Relaxed structures from a DFT study of interstitial H in ZrO2 (P21/c)

They can include metastable forms and reference structures, such as a clean host or a free molecule. Learned potentials proposed many of the starting structures, and made any amorphous part.

A periodic cell (HO96Zr48, charge +1), relaxed in HSE06:
145
Lattice="-4.2653 -10.3944 -5.2491 4.2653 -10.3944 5.2491 -11.1837 5.1972 5.2491" pbc="T T T"
Zr -3.343 -10.173 -3.737
O -4.938 -9.061 -2.743
O -4.46 -11.718 -2.509
O -4.477 -6.535 -2.51
O -2.618 -14.694 -1.828
O -7.764 -9.571 -1.782
O -2.609 -9.492 -1.84
O -2.608 -4.304 -1.834
Zr -5.972 -10.517 -1.571
Zr -6.044 -5.412 -1.525
Zr -3.797 -13.205 -1.096
Zr -8.955 -8.02 -1.09
Zr -3.781 -7.988 -1.093
O -7.17 -12.268 -0.955
O -2.101 -17.296 -0.791
O -2.108 -12.087 -0.785
O -12.396 -6.909 -0.791
O -7.236 -6.923 -0.809
O -2.091 -6.888 -0.78
O -0.228 -19.519 -0.118
O -5.403 -14.313 -0.122
O -0.242 -14.325 -0.117
O -10.529 -9.145 -0.114
O -5.36 -9.101 -0.128
O -0.233 -9.126 -0.118
O -10.527 -3.942 -0.118
O -5.38 -3.927 -0.111
O -0.229 -3.926 -0.122
O -4.981 -11.639 0.112
O -10.067 -6.474 0.12
O -4.915 -6.445 0.119
O -3.069 -13.873 0.798
O -8.205 -8.678 0.799
O -3.043 -8.685 0.795
O -13.344 -3.485 0.781
O -8.204 -3.491 0.801
O -3.047 -3.483 0.791
Zr -1.339 -17.961 1.086
Zr -1.343 -12.771 1.104
Zr -11.641 -7.582 1.102
Zr -6.488 -7.573 1.094
Zr -1.333 -7.574 1.105
Zr -11.637 -2.376 1.094
Zr -6.498 -2.377 1.09
Zr -1.328 -2.369 1.072
Zr -6.476 -12.815 1.155
Zr -4.241 -15.382 1.529
Zr 0.9 -15.372 1.528
Zr -9.401 -10.176 1.521
Zr -4.248 -10.171 1.524
Zr 0.896 -10.178 1.528
Zr -9.412 -4.981 1.527
Zr -4.245 -4.969 1.526
Zr 0.89 -4.968 1.529
Zr -4.242 0.206 1.527
O -2.532 -16.472 1.825
O -7.669 -11.282 1.755
O -2.55 -11.288 1.836
O -12.834 -6.085 1.829
O -7.699 -6.095 1.825
O -2.549 -6.088 1.845
O -7.688 -0.885 1.827
O -2.511 -0.87 1.817
O -5.823 -14.263 2.511
O -0.674 -14.256 2.51
O -10.976 -9.062 2.508
O -5.822 -9.064 2.495
O -0.672 -9.057 2.51
O -10.977 -3.858 2.504
O -5.849 -3.881 2.52
O -0.69 -3.842 2.512
O -5.803 1.328 2.512
O -5.36 -16.931 2.747
O -10.517 -11.724 2.737
O -5.365 -11.742 2.748
O -0.218 -11.727 2.745
O -10.517 -6.534 2.747
O -5.366 -6.534 2.743
O -5.372 -1.36 2.746
O -10.508 -1.332 2.744
O -0.218 -6.527 2.75
O -8.64 -14.702 3.414
O -3.498 -14.708 3.424
O -8.647 -9.52 3.405
O -3.497 -9.501 3.416
O 1.654 -9.502 3.424
O -8.659 -4.319 3.423
O -3.486 -4.251 3.415
O -8.643 0.892 3.416
Zr -6.934 -15.823 3.73
Zr -12.084 -10.608 3.724
Zr -6.93 -10.608 3.713
Zr -1.785 -10.608 3.724
Zr -6.966 -5.455 3.717
Zr -12.081 -5.41 3.725
Zr -1.787 -5.432 3.727
Zr -12.075 -0.211 3.718
Zr -6.943 -0.212 3.717
H -2.544 -2.644 3.82
Zr -9.84 -13.208 4.143
Zr 0.459 -13.211 4.15
Zr -9.855 -8.026 4.149
Zr -9.841 2.382 4.147
Zr -4.688 -13.216 4.164
Zr -4.696 -8.015 4.151
Zr 0.456 -8.018 4.156
Zr -4.86 -2.869 4.152
Zr -9.845 -2.816 4.15
O -8.121 -12.105 4.431
O 2.172 -12.1 4.444
O -2.983 -12.101 4.461
O -8.142 -6.93 4.452
O -2.991 -6.894 4.464
O -8.121 -1.716 4.455
O -6.265 -9.138 5.12
O -1.114 -9.128 5.133
O -6.315 -3.963 5.139
O -10.951 -11.653 5.361
O -5.803 -11.66 5.367
O -0.652 -11.654 5.373
O -10.958 -6.463 5.37
O -5.812 -6.47 5.368
O -0.658 -6.456 5.37
O -10.95 -1.256 5.372
O -5.792 -1.288 5.359
O -10.944 3.941 5.358
O -9.089 -8.695 6.036
O -3.935 -8.687 6.042
O -3.962 -3.476 6.025
O -9.09 1.709 6.044
O 1.207 -8.679 6.064
O -9.099 -3.479 6.053
Zr -7.38 -7.581 6.35
Zr -2.223 -7.583 6.352
Zr -7.401 -2.374 6.366
Zr -5.136 -10.176 6.769
Zr -5.132 -4.989 6.785
O -8.574 -11.291 7.08
O -8.573 -6.084 7.073
O -3.422 -6.091 7.084
O -8.584 -0.884 7.084
O -6.704 -9.059 7.75
O -6.705 -3.859 7.757
O -6.246 -6.531 7.991
Zr -7.815 -5.409 8.967

A periodic cell (HO96Zr48, charge -1), relaxed in HSE06:
145
Lattice="-4.2653 -10.3944 -5.2491 4.2653 -10.3944 5.2491 -11.1837 5.1972 5.2491" pbc="T T T"
Zr -3.365 -10.176 -3.828
O -4.944 -9.062 -2.726
O -4.489 -11.738 -2.503
O -4.473 -6.527 -2.494
O -2.596 -14.688 -1.848
O -7.762 -9.502 -1.826
O -2.614 -9.519 -1.846
O -2.614 -4.307 -1.824
Zr -6.035 -10.608 -1.532
Zr -6.049 -5.414 -1.52
Zr -3.803 -13.215 -1.114
Zr -8.958 -8.02 -1.097
Zr -3.8 -8.039 -1.116
O -2.141 -17.25 -0.765
O -7.25 -12.087 -0.796
O -2.092 -12.099 -0.803
O -12.398 -6.884 -0.803
O -7.254 -6.903 -0.784
O -2.09 -6.916 -0.803
O -0.464 -19.441 -0.062
O -5.371 -14.324 -0.14
O -0.226 -14.321 -0.126
O -10.53 -9.135 -0.121
O -5.381 -9.133 -0.113
O -0.221 -9.135 -0.122
O -0.225 -3.96 -0.115
O -10.532 -3.931 -0.118
O -5.388 -3.931 -0.121
O -4.923 -11.662 0.126
O -10.06 -6.465 0.123
O -4.925 -6.469 0.123
O -3.042 -13.884 0.78
O -8.203 -8.702 0.797
O -3.044 -8.707 0.779
O -8.199 -3.496 0.792
O -3.066 -3.51 0.778
O -13.414 -3.342 0.919
Zr -1.348 -17.962 1.125
Zr -6.493 -12.779 1.091
Zr -1.335 -12.771 1.092
Zr -11.635 -7.572 1.091
Zr -6.496 -7.583 1.1
Zr -1.339 -7.588 1.096
Zr -11.635 -2.351 1.116
Zr -6.493 -2.377 1.096
Zr -1.374 -2.393 1.117
Zr -4.238 -15.366 1.517
Zr 0.901 -15.372 1.521
Zr -9.407 -10.191 1.539
Zr -4.257 -10.177 1.528
Zr 0.919 -10.181 1.543
Zr -9.404 -4.976 1.524
Zr -4.258 -4.989 1.515
Zr 0.907 -4.983 1.529
Zr -4.256 0.227 1.527
O -7.702 -11.31 1.844
O -2.549 -11.297 1.833
O -12.831 -6.07 1.791
O -7.696 -6.096 1.839
O -2.546 -6.106 1.824
O -7.699 -0.902 1.844
O -2.559 -0.893 1.838
O -2.552 -16.462 1.859
O -5.775 -14.253 2.483
O -0.669 -14.253 2.498
O -10.967 -9.065 2.501
O -5.825 -9.062 2.507
O -0.667 -9.067 2.499
O -10.966 -3.858 2.505
O -5.823 -3.866 2.501
O -0.67 -3.879 2.5
O -5.828 1.335 2.505
O -5.358 -16.925 2.742
O -0.216 -11.726 2.742
O -10.52 -6.532 2.742
O -5.368 -6.534 2.746
O -0.218 -6.537 2.746
O -5.371 -1.332 2.742
O -10.522 -11.769 2.756
O -5.369 -11.727 2.752
O -10.505 -1.332 2.757
O -8.432 -14.518 3.231
O -3.483 -14.685 3.425
O -8.645 -9.503 3.423
O -3.49 -9.495 3.407
O 1.667 -9.494 3.425
O -8.637 -4.299 3.414
O -3.481 -4.296 3.379
O -8.637 0.898 3.416
Zr -6.922 -15.803 3.696
Zr -12.067 -10.64 3.733
Zr -6.951 -10.635 3.738
Zr -1.784 -10.613 3.718
Zr -12.099 -5.405 3.71
Zr -6.934 -5.418 3.726
Zr -1.784 -5.422 3.717
Zr -12.086 -0.217 3.733
Zr -6.936 -0.225 3.729
Zr -4.693 -13.212 4.149
Zr 0.464 -13.205 4.145
Zr -4.682 -2.822 4.132
Zr -9.822 -13.348 4.223
Zr -9.847 -8.011 4.152
Zr -4.701 -8.021 4.151
Zr 0.469 -8.018 4.156
Zr -9.838 -2.821 4.161
Zr -9.845 2.377 4.156
O -8.131 -12.102 4.489
O -2.991 -12.089 4.463
O 2.148 -12.091 4.459
O -8.138 -6.892 4.466
O -2.997 -6.897 4.454
O -8.131 -1.701 4.477
H -9.85 -15.284 4.672
O -6.27 -9.132 5.133
O -1.128 -9.132 5.118
O -6.256 -3.931 5.133
O -5.791 -11.651 5.378
O -0.662 -11.656 5.369
O -10.97 -11.644 5.383
O -10.949 -6.459 5.373
O -5.804 -6.462 5.366
O -0.673 -6.453 5.367
O -10.948 -1.281 5.379
O -5.799 -1.271 5.375
O -11.032 3.842 5.401
O -3.892 -3.534 5.949
O -9.09 -8.672 6.047
O -3.93 -8.703 6.03
O -9.067 -3.506 6.044
O -9.072 1.699 6.034
O 1.155 -8.644 6.076
Zr -2.219 -7.582 6.34
Zr -7.374 -7.566 6.36
Zr -7.359 -2.387 6.368
Zr -5.135 -10.169 6.779
Zr -5.104 -4.965 6.763
O -8.54 -11.226 7.079
O -8.556 -6.089 7.11
O -3.43 -6.122 7.079
O -8.579 -0.914 7.092
O -6.701 -9.052 7.762
O -6.677 -3.905 7.773
O -6.216 -6.538 7.999
Zr -7.757 -5.401 9.015

A periodic cell (HO96Zr48, charge +1), relaxed in DD-r2SCAN (20.6% exact exchange):
145
Lattice="-4.2734 -10.3983 -5.2344 4.2734 -10.3983 5.2344 -11.1317 5.1992 5.2344" pbc="T T T"
Zr -3.349 -10.181 -3.726
O -4.941 -9.06 -2.728
O -4.453 -11.725 -2.507
O -4.466 -6.539 -2.508
O -2.637 -14.725 -1.799
O -7.768 -9.602 -1.752
O -2.627 -9.521 -1.812
O -2.625 -4.331 -1.806
Zr -5.964 -10.518 -1.562
Zr -6.032 -5.409 -1.52
Zr -3.792 -13.204 -1.091
Zr -8.934 -8.017 -1.087
Zr -3.776 -7.987 -1.09
O -7.142 -12.288 -0.97
O -2.08 -17.329 -0.81
O -2.086 -12.117 -0.804
O -7.199 -6.952 -0.829
O -12.345 -6.937 -0.81
O -2.069 -6.917 -0.8
O -0.236 -19.528 -0.111
O -5.396 -14.321 -0.115
O -0.249 -14.333 -0.11
O -10.507 -9.149 -0.107
O -5.353 -9.108 -0.12
O -0.239 -9.133 -0.111
O -10.506 -3.945 -0.111
O -5.373 -3.931 -0.104
O -0.236 -3.93 -0.114
O -4.96 -11.644 0.105
O -10.03 -6.473 0.114
O -4.893 -6.447 0.113
O -3.077 -13.851 0.818
O -8.197 -8.654 0.82
O -3.049 -8.664 0.815
O -13.322 -3.46 0.802
O -8.197 -3.466 0.821
O -3.052 -3.459 0.811
Zr -1.33 -17.973 1.084
Zr -1.333 -12.781 1.103
Zr -11.602 -7.59 1.1
Zr -6.464 -7.581 1.093
Zr -1.323 -7.583 1.102
Zr -11.598 -2.382 1.092
Zr -6.474 -2.383 1.088
Zr -1.319 -2.374 1.07
Zr -6.454 -12.822 1.153
Zr -4.225 -15.393 1.525
Zr 0.902 -15.383 1.524
Zr -9.369 -10.185 1.517
Zr -4.232 -10.18 1.521
Zr 0.898 -10.187 1.524
Zr -9.38 -4.988 1.524
Zr -4.229 -4.977 1.523
Zr 0.891 -4.975 1.525
Zr -4.227 0.2 1.524
O -7.624 -11.262 1.73
O -2.5 -16.451 1.798
O -2.517 -11.267 1.809
O -12.771 -6.062 1.802
O -7.651 -6.071 1.799
O -2.516 -6.067 1.819
O -7.64 -0.859 1.802
O -2.481 -0.846 1.793
O -5.804 -14.265 2.512
O -0.67 -14.259 2.51
O -10.942 -9.063 2.508
O -5.803 -9.064 2.495
O -0.668 -9.059 2.51
O -10.943 -3.857 2.504
O -5.83 -3.88 2.519
O -0.689 -3.84 2.513
O -5.784 1.331 2.513
O -5.327 -16.939 2.734
O -10.47 -11.731 2.724
O -5.332 -11.747 2.735
O -0.2 -11.733 2.732
O -10.469 -6.539 2.733
O -5.332 -6.537 2.73
O -0.199 -6.532 2.737
O -5.338 -1.363 2.732
O -10.46 -1.335 2.731
O -8.62 -14.732 3.426
O -3.493 -14.739 3.437
O -8.626 -9.548 3.417
O -3.492 -9.53 3.429
O 1.645 -9.531 3.437
O -8.64 -4.346 3.437
O -3.48 -4.279 3.426
O -8.624 0.866 3.43
Zr -6.899 -15.823 3.721
Zr -12.035 -10.607 3.715
Zr -6.895 -10.606 3.704
Zr -1.765 -10.607 3.715
Zr -6.931 -5.451 3.708
Zr -12.03 -5.406 3.716
Zr -1.766 -5.431 3.717
Zr -12.025 -0.207 3.709
Zr -6.907 -0.207 3.708
H -2.498 -2.654 3.799
Zr -9.797 -13.207 4.133
Zr 0.472 -13.211 4.139
Zr -9.812 -8.023 4.138
Zr -4.668 -8.013 4.14
Zr 0.47 -8.016 4.145
Zr -4.828 -2.865 4.14
Zr -9.802 -2.811 4.139
Zr -9.798 2.388 4.136
Zr -4.66 -13.216 4.153
O -8.063 -12.134 4.397
O -2.939 -12.131 4.427
O 2.201 -12.13 4.41
O -8.082 -6.958 4.417
O -2.948 -6.923 4.431
O -8.062 -1.744 4.421
O -6.235 -9.143 5.114
O -1.098 -9.134 5.126
O -6.282 -3.965 5.131
O -10.892 -11.655 5.341
O -5.759 -11.661 5.347
O -10.898 -6.463 5.349
O -5.767 -6.469 5.348
O -0.628 -6.456 5.349
O -5.749 -1.283 5.34
O -10.885 3.945 5.338
O -0.623 -11.656 5.352
O -10.891 -1.255 5.352
O -9.058 -8.672 6.042
O -3.919 -8.665 6.048
O -3.941 -3.454 6.027
O 1.209 -8.657 6.071
O -9.068 -3.455 6.058
O -9.06 1.736 6.051
Zr -7.333 -7.589 6.333
Zr -2.191 -7.591 6.336
Zr -7.354 -2.38 6.35
Zr -5.096 -10.185 6.751
Zr -5.092 -4.995 6.766
O -8.504 -11.269 7.039
O -8.503 -6.061 7.032
O -3.366 -6.067 7.043
O -8.515 -0.857 7.043
O -6.662 -9.06 7.736
O -6.663 -3.857 7.742
O -6.189 -6.535 7.963
Zr -7.757 -5.405 8.943

A periodic cell (HO96Zr48, charge -1), relaxed in DD-r2SCAN (20.6% exact exchange):
145
Lattice="-4.2734 -10.3983 -5.2344 4.2734 -10.3983 5.2344 -11.1317 5.1992 5.2344" pbc="T T T"
Zr -3.365 -10.182 -3.812
O -4.948 -9.06 -2.713
O -4.476 -11.744 -2.506
O -4.461 -6.531 -2.495
O -2.612 -14.72 -1.82
O -2.631 -9.552 -1.81
O -7.763 -9.529 -1.803
O -2.635 -4.336 -1.793
Zr -6.02 -10.606 -1.531
Zr -6.036 -5.413 -1.516
Zr -3.796 -13.215 -1.111
Zr -8.938 -8.018 -1.094
Zr -3.794 -8.036 -1.115
O -2.12 -17.284 -0.786
O -7.214 -12.113 -0.817
O -2.069 -12.132 -0.823
O -12.348 -6.908 -0.821
O -7.218 -6.932 -0.804
O -2.066 -6.944 -0.826
O -0.453 -19.464 -0.065
O -5.362 -14.333 -0.134
O -0.231 -14.33 -0.118
O -10.507 -9.141 -0.113
O -5.372 -9.14 -0.107
O -0.226 -9.139 -0.113
O -0.233 -3.959 -0.106
O -10.514 -3.933 -0.11
O -5.384 -3.937 -0.115
O -4.9 -11.665 0.118
O -10.022 -6.464 0.117
O -4.902 -6.471 0.114
O -3.047 -13.865 0.799
O -8.192 -8.685 0.814
O -3.052 -8.681 0.8
O -8.192 -3.472 0.811
O -3.075 -3.482 0.798
O -13.401 -3.292 0.966
Zr -1.337 -17.976 1.119
Zr -6.469 -12.79 1.086
Zr -1.326 -12.782 1.088
Zr -11.594 -7.58 1.089
Zr -6.471 -7.592 1.096
Zr -1.33 -7.593 1.093
Zr -11.598 -2.353 1.122
Zr -6.47 -2.383 1.094
Zr -1.361 -2.399 1.112
Zr -4.221 -15.378 1.512
Zr 0.905 -15.385 1.517
Zr -9.375 -10.202 1.537
Zr -4.24 -10.186 1.522
Zr 0.915 -10.188 1.535
Zr -9.373 -4.983 1.521
Zr -4.241 -4.995 1.509
Zr 0.912 -4.989 1.526
Zr -4.238 0.222 1.523
O -2.517 -16.446 1.83
O -7.658 -11.298 1.824
O -2.517 -11.275 1.805
O -7.649 -6.074 1.812
O -2.513 -6.08 1.795
O -12.763 -6.046 1.769
O -7.654 -0.877 1.819
O -2.525 -0.868 1.808
O -5.752 -14.256 2.481
O -0.666 -14.257 2.498
O -10.932 -9.067 2.501
O -5.807 -9.064 2.507
O -0.666 -9.066 2.499
O -10.931 -3.856 2.508
O -5.805 -3.864 2.5
O -0.665 -3.876 2.499
O -5.809 1.338 2.505
O -5.326 -16.932 2.729
O -10.471 -11.778 2.746
O -5.336 -11.733 2.739
O -0.2 -11.732 2.727
O -10.468 -6.538 2.729
O -5.334 -6.539 2.731
O -0.2 -6.541 2.732
O -10.456 -1.333 2.746
O -5.338 -1.333 2.728
O -8.395 -14.519 3.217
O -3.478 -14.718 3.438
O -8.623 -9.53 3.435
O -3.486 -9.523 3.418
O 1.651 -9.524 3.435
O -8.616 -4.325 3.427
O -3.476 -4.322 3.387
O -8.617 0.876 3.43
Zr -6.887 -15.802 3.685
Zr -12.014 -10.64 3.723
Zr -6.913 -10.633 3.73
Zr -1.765 -10.612 3.708
Zr -12.046 -5.403 3.702
Zr -6.898 -5.415 3.715
Zr -1.764 -5.417 3.706
Zr -12.036 -0.207 3.725
Zr -6.901 -0.219 3.72
Zr -4.666 -13.212 4.138
Zr 0.47 -13.208 4.133
Zr -9.803 -8.009 4.141
Zr -4.673 -8.018 4.139
Zr 0.478 -8.013 4.146
Zr -4.654 -2.817 4.117
Zr -9.803 2.39 4.146
Zr -9.767 -13.348 4.224
Zr -9.793 -2.815 4.152
O -2.948 -12.119 4.43
O 2.169 -12.123 4.421
O -8.078 -6.92 4.432
O -2.954 -6.923 4.421
O -8.072 -1.727 4.446
O -8.078 -12.122 4.47
H -9.718 -15.278 4.736
O -6.24 -9.136 5.127
O -1.112 -9.138 5.111
O -6.227 -3.933 5.126
O -0.634 -11.659 5.348
O -5.759 -6.462 5.345
O -0.642 -6.455 5.347
O -5.745 -11.652 5.358
O -10.911 -11.647 5.361
O -10.891 -6.458 5.351
O -10.888 -1.276 5.359
O -5.753 -1.271 5.356
O -10.979 3.852 5.372
O -3.87 -3.516 5.938
O -3.912 -8.683 6.033
O -9.042 1.729 6.04
O -9.059 -8.647 6.053
O 1.162 -8.627 6.076
O -9.035 -3.481 6.052
Zr -7.327 -7.573 6.342
Zr -2.188 -7.589 6.324
Zr -7.309 -2.395 6.355
Zr -5.066 -4.967 6.743
Zr -5.096 -10.176 6.762
O -8.462 -11.19 7.039
O -3.379 -6.104 7.041
O -8.492 -6.067 7.065
O -8.505 -0.888 7.05
O -6.658 -9.047 7.75
O -6.631 -3.907 7.765
O -6.163 -6.533 7.975
Zr -7.721 -5.404 8.984

A periodic cell (HO96Zr48, charge +1), relaxed in r2SCAN:
145
Lattice="-4.2817 -10.4501 -5.2588 4.2817 -10.4501 5.2588 -11.1779 5.2251 5.2588" pbc="T T T"
Zr -3.358 -10.228 -3.745
O -4.958 -9.105 -2.742
O -4.462 -11.785 -2.517
O -4.476 -6.572 -2.519
O -2.644 -14.801 -1.804
O -7.793 -9.653 -1.756
O -2.634 -9.572 -1.815
O -2.632 -4.355 -1.81
Zr -5.981 -10.573 -1.567
Zr -6.049 -5.441 -1.525
Zr -3.805 -13.274 -1.099
Zr -8.966 -8.061 -1.094
Zr -3.79 -8.031 -1.097
O -7.166 -12.351 -0.977
O -2.086 -17.418 -0.818
O -2.091 -12.18 -0.813
O -12.388 -6.975 -0.818
O -7.224 -6.989 -0.837
O -2.075 -6.955 -0.808
O -0.24 -19.626 -0.112
O -5.417 -14.394 -0.117
O -0.253 -14.405 -0.112
O -10.547 -9.196 -0.109
O -5.375 -9.153 -0.121
O -0.243 -9.179 -0.112
O -10.546 -3.966 -0.112
O -5.395 -3.951 -0.106
O -0.24 -3.95 -0.116
O -4.974 -11.7 0.107
O -10.062 -6.505 0.115
O -4.908 -6.478 0.115
O -3.088 -13.917 0.826
O -8.227 -8.695 0.828
O -3.061 -8.704 0.823
O -13.371 -3.475 0.81
O -8.227 -3.481 0.829
O -3.064 -3.473 0.819
Zr -1.335 -18.058 1.091
Zr -1.337 -12.84 1.11
Zr -11.643 -7.624 1.107
Zr -6.487 -7.614 1.1
Zr -1.328 -7.616 1.11
Zr -11.639 -2.389 1.099
Zr -6.497 -2.39 1.095
Zr -1.323 -2.381 1.077
Zr -6.476 -12.881 1.159
Zr -4.244 -15.464 1.53
Zr 0.901 -15.455 1.529
Zr -9.405 -10.232 1.521
Zr -4.25 -10.226 1.526
Zr 0.898 -10.233 1.529
Zr -9.417 -5.008 1.528
Zr -4.248 -4.997 1.528
Zr 0.89 -4.995 1.53
Zr -4.245 0.206 1.529
O -7.654 -11.316 1.735
O -2.511 -16.53 1.802
O -2.529 -11.32 1.813
O -12.819 -6.089 1.806
O -7.681 -6.098 1.803
O -2.527 -6.094 1.823
O -7.669 -0.861 1.805
O -2.493 -0.847 1.796
O -5.831 -14.336 2.523
O -0.679 -14.329 2.52
O -10.988 -9.108 2.518
O -5.83 -9.109 2.506
O -0.677 -9.103 2.52
O -10.989 -3.875 2.515
O -5.859 -3.899 2.529
O -0.697 -3.859 2.524
O -5.811 1.338 2.523
O -5.346 -17.024 2.748
O -10.507 -11.79 2.738
O -5.351 -11.806 2.749
O -0.2 -11.793 2.745
O -10.506 -6.572 2.747
O -5.351 -6.571 2.744
O -5.358 -1.37 2.745
O -10.497 -1.342 2.745
O -0.2 -6.565 2.752
O -8.655 -14.809 3.447
O -8.661 -9.597 3.437
O -3.509 -9.58 3.449
O -3.499 -4.304 3.446
O -3.509 -14.815 3.457
O 1.646 -9.581 3.457
O -8.675 -4.37 3.457
O -8.659 0.868 3.451
Zr -6.926 -15.907 3.74
Zr -12.08 -10.665 3.734
Zr -6.922 -10.664 3.724
Zr -1.774 -10.664 3.734
Zr -6.958 -5.482 3.727
Zr -1.776 -5.462 3.737
Zr -12.075 -5.438 3.735
Zr -12.071 -0.212 3.728
Zr -6.935 -0.213 3.727
H -2.511 -2.673 3.817
Zr -9.839 -13.278 4.15
Zr -4.684 -13.286 4.17
Zr 0.467 -13.281 4.156
Zr -9.854 -8.068 4.155
Zr -4.692 -8.057 4.157
Zr 0.464 -8.061 4.162
Zr -4.854 -2.882 4.157
Zr -9.844 -2.83 4.156
Zr -9.84 2.396 4.153
O -8.097 -12.197 4.414
O -2.955 -12.194 4.443
O 2.203 -12.193 4.426
O -8.116 -6.995 4.434
O -2.964 -6.96 4.447
O -8.096 -1.755 4.438
O -6.267 -9.189 5.137
O -1.112 -9.18 5.149
O -6.315 -3.986 5.154
O -10.935 -11.713 5.367
O -5.783 -11.719 5.373
O -0.628 -11.713 5.378
O -10.94 -6.494 5.375
O -5.791 -6.501 5.374
O -0.633 -6.488 5.376
O -10.933 -1.26 5.378
O -5.773 -1.289 5.365
O -10.927 3.965 5.364
O -9.098 -8.713 6.075
O -3.941 -8.705 6.081
O 1.205 -8.698 6.104
O -9.108 -3.47 6.091
O -3.962 -3.469 6.059
O -9.099 1.747 6.083
Zr -7.366 -7.622 6.365
Zr -2.205 -7.624 6.367
Zr -7.387 -2.387 6.381
Zr -5.125 -10.231 6.78
Zr -5.12 -5.015 6.795
O -8.544 -11.322 7.068
O -8.542 -6.088 7.06
O -3.387 -6.094 7.071
O -8.554 -0.859 7.071
O -6.7 -9.104 7.771
O -6.7 -3.876 7.777
O -6.219 -6.569 8.001
Zr -7.794 -5.436 8.987

A periodic cell (HO96Zr48, charge -1), relaxed in r2SCAN:
145
Lattice="-4.2817 -10.4501 -5.2588 4.2817 -10.4501 5.2588 -11.1779 5.2251 5.2588" pbc="T T T"
Zr -3.376 -10.23 -3.83
O -4.965 -9.105 -2.726
O -4.486 -11.803 -2.515
O -4.47 -6.565 -2.505
O -2.618 -14.795 -1.825
O -7.789 -9.579 -1.807
O -2.636 -9.599 -1.816
O -2.641 -4.36 -1.798
Zr -6.038 -10.663 -1.535
Zr -6.054 -5.444 -1.521
Zr -3.81 -13.286 -1.119
Zr -8.97 -8.063 -1.101
Zr -3.807 -8.08 -1.121
O -2.126 -17.372 -0.794
O -7.238 -12.177 -0.826
O -2.076 -12.194 -0.83
O -7.243 -6.969 -0.812
O -2.073 -6.98 -0.832
O -12.394 -6.941 -0.827
O -0.464 -19.559 -0.064
O -5.384 -14.404 -0.136
O -0.235 -14.402 -0.12
O -10.548 -9.186 -0.115
O -5.394 -9.185 -0.108
O -0.23 -9.185 -0.115
O -10.553 -3.953 -0.113
O -5.406 -3.957 -0.117
O -0.237 -3.98 -0.108
O -4.915 -11.722 0.12
O -10.055 -6.496 0.118
O -4.917 -6.502 0.116
O -3.059 -13.931 0.807
O -8.222 -8.726 0.822
O -3.063 -8.722 0.808
O -8.221 -3.487 0.819
O -3.088 -3.496 0.807
O -13.447 -3.314 0.968
Zr -1.341 -18.061 1.128
Zr -6.49 -12.848 1.093
Zr -1.33 -12.841 1.096
Zr -11.635 -7.613 1.097
Zr -6.494 -7.625 1.104
Zr -1.333 -7.626 1.101
Zr -11.638 -2.362 1.127
Zr -6.492 -2.39 1.101
Zr -1.367 -2.406 1.12
Zr 0.904 -15.456 1.522
Zr -4.24 -15.449 1.517
Zr -9.412 -10.247 1.541
Zr -4.259 -10.232 1.528
Zr 0.915 -10.234 1.54
Zr -9.41 -5.003 1.525
Zr -4.26 -5.016 1.515
Zr 0.911 -5.009 1.53
Zr -4.257 0.228 1.528
O -2.528 -16.524 1.834
O -7.688 -11.351 1.828
O -2.528 -11.329 1.81
O -12.813 -6.075 1.774
O -7.679 -6.102 1.816
O -2.524 -6.108 1.799
O -7.683 -0.879 1.823
O -2.536 -0.868 1.812
O -5.78 -14.325 2.491
O -0.675 -14.327 2.508
O -10.978 -9.111 2.512
O -5.834 -9.108 2.517
O -0.674 -9.11 2.509
O -10.976 -3.875 2.517
O -5.833 -3.883 2.511
O -0.674 -3.895 2.509
O -5.836 1.346 2.516
O -5.344 -17.017 2.743
O -0.201 -11.791 2.742
O -10.506 -6.571 2.743
O -5.353 -6.572 2.745
O -0.2 -6.574 2.746
O -5.357 -1.34 2.742
O -10.509 -11.838 2.761
O -5.355 -11.792 2.753
O -10.493 -1.34 2.76
O -8.43 -14.598 3.239
O -3.502 -9.573 3.439
O -8.651 -4.35 3.447
O -3.493 -4.347 3.409
O -8.651 0.878 3.45
O -3.495 -14.794 3.458
O -8.658 -9.58 3.455
O 1.653 -9.574 3.456
Zr -6.914 -15.886 3.704
Zr -12.059 -10.697 3.742
Zr -6.94 -10.69 3.749
Zr -1.773 -10.669 3.727
Zr -12.091 -5.434 3.722
Zr -6.925 -5.447 3.735
Zr -1.772 -5.449 3.725
Zr -12.081 -0.214 3.745
Zr -6.928 -0.225 3.74
Zr -4.678 -2.835 4.135
Zr -9.81 -13.419 4.242
Zr -4.689 -13.283 4.155
Zr 0.466 -13.277 4.151
Zr -9.845 -8.054 4.158
Zr -4.697 -8.063 4.157
Zr 0.474 -8.059 4.163
Zr -9.835 -2.834 4.168
Zr -9.845 2.396 4.163
O -2.964 -12.182 4.446
O 2.173 -12.186 4.438
O -8.113 -6.957 4.448
O -2.969 -6.961 4.436
O -8.112 -12.186 4.485
O -8.106 -1.738 4.462
H -9.775 -15.353 4.75
O -6.272 -9.182 5.149
O -1.126 -9.184 5.133
O -6.259 -3.954 5.148
O -10.953 -11.706 5.388
O -5.769 -11.71 5.385
O -0.639 -11.716 5.374
O -10.933 -6.49 5.377
O -5.783 -6.493 5.371
O -0.648 -6.485 5.372
O -10.93 -1.282 5.385
O -5.777 -1.276 5.382
O -11.02 3.869 5.4
O -3.893 -3.528 5.974
O -9.099 -8.688 6.085
O -3.933 -8.723 6.065
O 1.157 -8.666 6.11
O -9.075 -3.496 6.084
O -9.08 1.739 6.071
Zr -7.359 -7.606 6.374
Zr -2.201 -7.623 6.355
Zr -7.341 -2.402 6.387
Zr -5.125 -10.222 6.791
Zr -5.095 -4.988 6.772
O -8.503 -11.247 7.068
O -8.531 -6.095 7.095
O -3.399 -6.131 7.068
O -8.544 -0.89 7.078
O -6.695 -9.092 7.784
O -6.668 -3.926 7.8
O -6.19 -6.566 8.013
Zr -7.754 -5.434 9.029
